Relaxed structures: Pm-3n Nb3Te(111) on P63/mmc Cr2AlC(0001)

1 cell of Nb3Te(111) on 7 of Cr2AlC(0001), with [10-1] along [5-4-10]; the film is strained by +0.6% and +0.6% in the plane and −0.3% along its normal. The learned potential PET-MAD placed the film on the substrate, for up to three pairs of terminations. DFT then relaxed up to 6 Å on each side of the interface, with the rest of the substrate held and the rest of the film rigid, and the same atoms of each slab alone.

The interface (14 Al, 14 C, 28 Cr, 24 Nb and 8 Te atoms), relaxed in r2SCAN+rVV10:
88
Lattice="-1.4121 7.3376 0 -5.6485 -4.8917 0 0 0 38.4" pbc="T T F"
Al -5.653 -3.255 7.362
Al -4.241 -0.809 7.362
Al -1.417 -0.809 7.362
Al -5.653 1.637 7.362
Al -2.829 1.637 7.362
Al -4.241 4.082 7.362
Al -1.417 4.082 7.362
Cr -5.649 -1.628 9.538
Cr -2.824 -1.628 9.538
Cr -4.237 0.818 9.538
Cr -1.412 0.818 9.538
Cr -5.649 3.264 9.538
Cr -2.824 3.264 9.538
Cr -1.412 5.71 9.538
C -4.236 -2.442 10.595
C -5.649 0.004 10.595
C -2.824 0.004 10.595
C 0 0.004 10.595
C -4.236 2.45 10.595
C -1.412 2.45 10.595
C -2.824 4.895 10.595
Cr -5.647 -3.259 11.677
Cr -4.235 -0.813 11.677
Cr -1.411 -0.813 11.677
Cr -5.647 1.633 11.677
Cr -2.823 1.633 11.677
Cr -4.235 4.079 11.677
Cr -1.411 4.079 11.677
Al -5.646 -1.626 13.768
Al -2.838 -1.627 13.752
Al -4.227 0.819 13.757
Al -1.403 0.835 13.751
Al -5.651 3.261 13.757
Al -2.825 3.273 13.757
Al -1.401 5.699 13.752
Cr -1.41 -0.811 15.807
Cr -5.641 1.612 15.842
Cr -2.805 1.651 15.842
Cr -4.258 4.087 15.842
Cr -5.637 -3.237 15.87
Cr -4.256 -0.813 15.87
Cr -1.398 4.062 15.869
C -2.804 0.028 16.872
C -7.046 2.423 16.872
C -4.234 2.45 16.891
C -2.852 4.9 16.871
C -4.256 -2.409 16.968
C -5.663 -0.03 16.967
C -1.372 2.453 16.968
Cr -2.822 -1.594 17.951
Cr -4.213 0.826 17.956
Cr -1.382 0.804 17.952
Cr -5.65 3.244 17.956
Cr -2.838 3.281 17.955
Cr -1.438 5.695 17.95
Cr -5.646 -1.625 18.145
Nb -5.679 1.462 19.937
Nb -2.659 1.698 19.935
Nb -4.372 4.197 19.938
Te -1.411 -0.809 20.371
Nb -5.332 -3.382 21.02
Nb -4.284 -0.472 21.015
Nb -1.679 3.871 21.019
Te -4.236 2.451 22.139
Nb -2.843 -2.013 22.712
Nb -6.716 0.998 22.712
Nb -1.738 1.032 22.713
Te -5.647 -1.624 23.401
Nb -3.875 0.595 24.253
Nb -6.025 3.067 24.253
Nb -2.808 3.691 24.253
Te -1.411 -0.81 24.979
Nb -3.861 -2.241 25.721
Nb -6.008 0.229 25.723
Nb -1.426 2.026 25.722
Te -4.235 2.452 26.494
Nb -5.664 -4.482 27.276
Nb -3.167 -0.212 27.274
Nb -2.464 4.707 27.278
Te -5.648 -1.626 27.828
Nb -5.624 1.126 28.733
Nb -2.395 1.907 28.73
Nb -4.691 4.314 28.732
Te -1.413 -0.811 29.639
Nb -5.41 -3.309 30.099
Nb -4.314 -0.576 30.099
Nb -1.581 3.899 30.098
Te -4.228 2.449 31.003

The strained slab of Pm-3n Nb3Te(111) alone (24 Nb and 8 Te atoms), relaxed in r2SCAN+rVV10:
32
Lattice="-1.4121 7.3376 0 -5.6485 -4.8917 0 0 0 25.6" pbc="T T F"
Nb -5.598 1.544 7.204
Nb -2.739 1.725 7.211
Nb -4.333 4.091 7.203
Te -1.405 -0.814 7.665
Nb -5.186 -3.438 8.549
Nb -4.298 -0.323 8.546
Nb -1.787 3.779 8.544
Te -4.227 2.451 9.49
Nb -2.816 -2.014 10.021
Nb -6.715 1.018 10.025
Nb -1.74 1.015 10.025
Te -5.641 -1.626 10.805
Nb -3.865 0.603 11.601
Nb -6.011 3.057 11.603
Nb -2.812 3.691 11.603
Te -1.404 -0.812 12.341
Nb -3.854 -2.243 13.082
Nb -6.001 0.227 13.084
Nb -1.419 2.024 13.084
Te -4.228 2.45 13.855
Nb -5.657 -4.484 14.638
Nb -3.16 -0.214 14.636
Nb -2.457 4.705 14.639
Te -5.641 -1.628 15.189
Nb -5.617 1.124 16.095
Nb -2.388 1.905 16.091
Nb -4.684 4.312 16.094
Te -1.406 -0.813 17.001
Nb -5.403 -3.311 17.461
Nb -4.307 -0.578 17.461
Nb -1.574 3.897 17.459
Te -4.221 2.447 18.364

The interface (14 Al, 14 C, 28 Cr, 24 Nb and 8 Te atoms), relaxed in r2SCAN+rVV10:
88
Lattice="-1.4121 7.3376 0 -5.6485 -4.8917 0 0 0 38.4" pbc="T T F"
Cr -5.646 -3.261 7.229
Cr -4.234 -0.815 7.229
Cr -1.41 -0.815 7.229
Cr -5.646 1.631 7.229
Cr -2.822 1.631 7.229
Cr -4.234 4.077 7.229
Cr -1.41 4.077 7.229
C -5.647 -4.89 8.24
C -4.235 -2.445 8.24
C -5.647 0.001 8.24
C -2.823 0.001 8.24
C -4.235 2.447 8.24
C -1.411 2.447 8.24
C -2.823 4.893 8.24
Cr -5.645 -1.629 9.334
Cr -2.82 -1.629 9.334
Cr -4.232 0.816 9.334
Cr -1.408 0.816 9.334
Cr -5.645 3.262 9.334
Cr -2.82 3.262 9.334
Cr -1.408 5.708 9.334
Al -5.649 -3.261 11.433
Al -4.236 -0.815 11.433
Al -1.412 -0.815 11.433
Al -5.649 1.631 11.433
Al -2.824 1.631 11.433
Al -4.236 4.076 11.433
Al -1.412 4.076 11.433
Cr -5.652 -1.625 13.5
Cr -2.814 -1.628 13.502
Cr -4.23 0.819 13.519
Cr -1.414 0.817 13.518
Cr -5.648 3.253 13.501
Cr -2.821 3.256 13.519
Cr -1.409 5.707 13.533
C -4.235 -2.447 14.54
C -5.649 0.006 14.594
C -2.823 -0.001 14.592
C -4.234 2.446 14.593
C -1.409 2.445 14.591
C -2.815 4.89 14.594
C -1.415 7.331 14.593
Cr -5.62 -3.268 15.62
Cr -4.252 -0.837 15.621
Cr -1.442 -0.808 15.646
Cr -5.624 1.653 15.647
Cr -1.402 4.043 15.646
Cr -4.243 4.101 15.621
Cr -2.822 1.629 15.67
Al -5.681 -1.625 17.738
Al -2.797 -1.604 17.739
Al -1.338 0.728 17.669
Al -4.343 0.797 17.67
Al -5.633 3.227 17.738
Al -2.781 3.364 17.669
Al -1.408 5.706 18.932
Nb -5.694 -3.514 19.994
Nb -4.428 -0.65 19.995
Nb -3.986 4.16 19.996
Te -2.82 1.627 20.59
Nb -1.755 -1.058 21.268
Nb -5.679 2.051 21.266
Nb -1.028 3.897 21.268
Te -4.232 -2.447 22.217
Nb -4.258 0.425 22.852
Nb -1.06 0.985 22.854
Nb -3.142 3.474 22.854
Te -1.406 5.706 23.578
Nb -6.008 -1.837 24.381
Nb -2.814 -1.216 24.38
Nb -5.286 3.048 24.381
Te -2.818 1.629 25.125
Nb -5.269 0.198 25.866
Nb -0.355 0.222 25.869
Nb -2.833 4.465 25.868
Te -4.231 -2.447 26.639
Nb -2.459 -0.192 27.423
Nb -4.575 2.227 27.42
Nb -1.423 2.849 27.422
Te -1.407 5.704 27.974
Nb -5.62 -3.772 28.879
Nb -4.686 -0.584 28.878
Nb -3.802 4.346 28.875
Te -2.82 1.628 29.785
Nb -1.576 -1 30.243
Nb -5.721 1.863 30.245
Nb -1.169 4.022 30.245
Te -4.223 -2.45 31.149

The interface (14 Al, 14 C, 28 Cr, 24 Nb and 8 Te atoms), relaxed in r2SCAN+rVV10:
88
Lattice="-1.4121 7.3376 0 -5.6485 -4.8917 0 0 0 38.4" pbc="T T F"
Al -5.653 -3.255 7.511
Al -4.241 -0.809 7.511
Al -1.417 -0.809 7.511
Al -5.653 1.637 7.511
Al -2.829 1.637 7.511
Al -4.241 4.082 7.511
Al -1.417 4.082 7.511
Cr -5.649 -1.628 9.687
Cr -2.824 -1.628 9.687
Cr -4.237 0.818 9.687
Cr -1.412 0.818 9.687
Cr -5.649 3.264 9.687
Cr -2.824 3.264 9.687
Cr -1.412 5.71 9.687
C -4.236 -2.442 10.745
C -5.649 0.004 10.745
C -2.824 0.004 10.745
C 0 0.004 10.745
C -4.236 2.45 10.745
C -1.412 2.45 10.745
C -2.824 4.895 10.745
Cr -5.647 -3.259 11.826
Cr -4.235 -0.813 11.826
Cr -1.411 -0.813 11.826
Cr -5.647 1.633 11.826
Cr -2.823 1.633 11.826
Cr -4.235 4.079 11.826
Cr -1.411 4.079 11.826
Al -5.644 -1.617 13.899
Al -2.828 -1.63 13.909
Al -4.235 0.817 13.912
Al -1.424 0.815 13.899
Al -5.639 3.254 13.899
Al -2.82 3.259 13.91
Al -1.41 5.715 13.91
Cr -5.649 -3.263 15.938
Cr -4.237 -0.804 16.015
Cr -1.423 -0.821 15.993
Cr -5.637 1.623 16.015
Cr -2.836 1.621 16.016
Cr -4.229 4.069 15.994
Cr -1.411 4.086 15.992
C -4.231 -2.447 17.031
C -1.415 2.449 17.03
C -1.415 7.332 17.031
C -5.637 0.023 17.1
C -2.851 -0.004 17.102
C -4.221 2.422 17.101
C -2.825 4.89 17.081
Cr -5.683 -1.624 18.058
Cr -2.808 -1.647 18.146
Cr -1.402 0.781 18.06
Cr -5.625 3.284 18.058
Cr -2.818 3.282 18.146
Cr -1.433 5.698 18.145
Cr -4.237 0.814 18.208
Te -5.646 -3.266 20.056
Nb -1.808 -0.749 20.366
Nb -4.095 3.684 20.368
Nb -1.151 4.382 20.362
Te -4.235 0.81 21.087
Nb -4.152 -2.051 22.07
Nb -6.751 2.167 22.069
Nb -1.801 2.307 22.069
Te -2.823 4.885 22.726
Nb -5.619 -0.404 23.475
Nb -2.494 0.217 23.477
Nb -4.592 2.609 23.478
Te -5.647 -3.268 24.255
Nb -3.17 -1.841 24.994
Nb -2.473 3.054 24.997
Nb -1.412 6.103 24.996
Te -4.234 0.808 25.768
Nb -5.999 -1.404 26.504
Nb -1.435 0.387 26.505
Nb -5.27 3.443 26.503
Te -2.823 4.883 27.275
Nb -3.882 -1.014 28.073
Nb -5.99 1.416 28.071
Nb -2.831 2.023 28.076
Te -5.646 -3.266 28.584
Nb -1.655 -0.564 29.519
Nb -4.336 3.728 29.514
Nb -1.067 4.158 29.514
Te -4.241 0.805 30.455
Nb -4.482 -2.089 30.867
Nb -1.616 2.037 30.86
Nb -6.617 2.471 30.87

The strained slab of Pm-3n Nb3Te(111) alone (24 Nb and 8 Te atoms), relaxed in r2SCAN+rVV10:
32
Lattice="-1.4121 7.3376 0 -5.6485 -4.8917 0 0 0 25.6" pbc="T T F"
Te -5.651 -3.28 7.223
Nb -1.848 -0.832 8.125
Nb -4.029 3.679 8.126
Nb -1.192 4.441 8.126
Te -4.237 0.801 8.569
Nb -4.159 -2.09 9.472
Nb -6.785 2.177 9.475
Nb -1.778 2.319 9.468
Te -2.827 4.877 10.379
Nb -5.635 -0.414 10.948
Nb -2.486 0.203 10.947
Nb -4.597 2.617 10.948
Te -5.652 -3.273 11.708
Nb -3.188 -1.839 12.517
Nb -2.478 3.035 12.521
Nb -1.402 6.105 12.519
Te -4.237 0.803 13.262
Nb -6.002 -1.409 13.999
Nb -1.438 0.381 14
Nb -5.272 3.437 13.998
Te -2.826 4.878 14.769
Nb -3.884 -1.019 15.568
Nb -5.993 1.411 15.565
Nb -2.834 2.018 15.57
Te -5.649 -3.271 16.078
Nb -1.658 -0.569 17.013
Nb -4.338 3.723 17.009
Nb -1.069 4.153 17.008
Te -4.244 0.8 17.949
Nb -4.484 -2.095 18.362
Nb -1.619 2.032 18.354
Nb -6.62 2.466 18.365
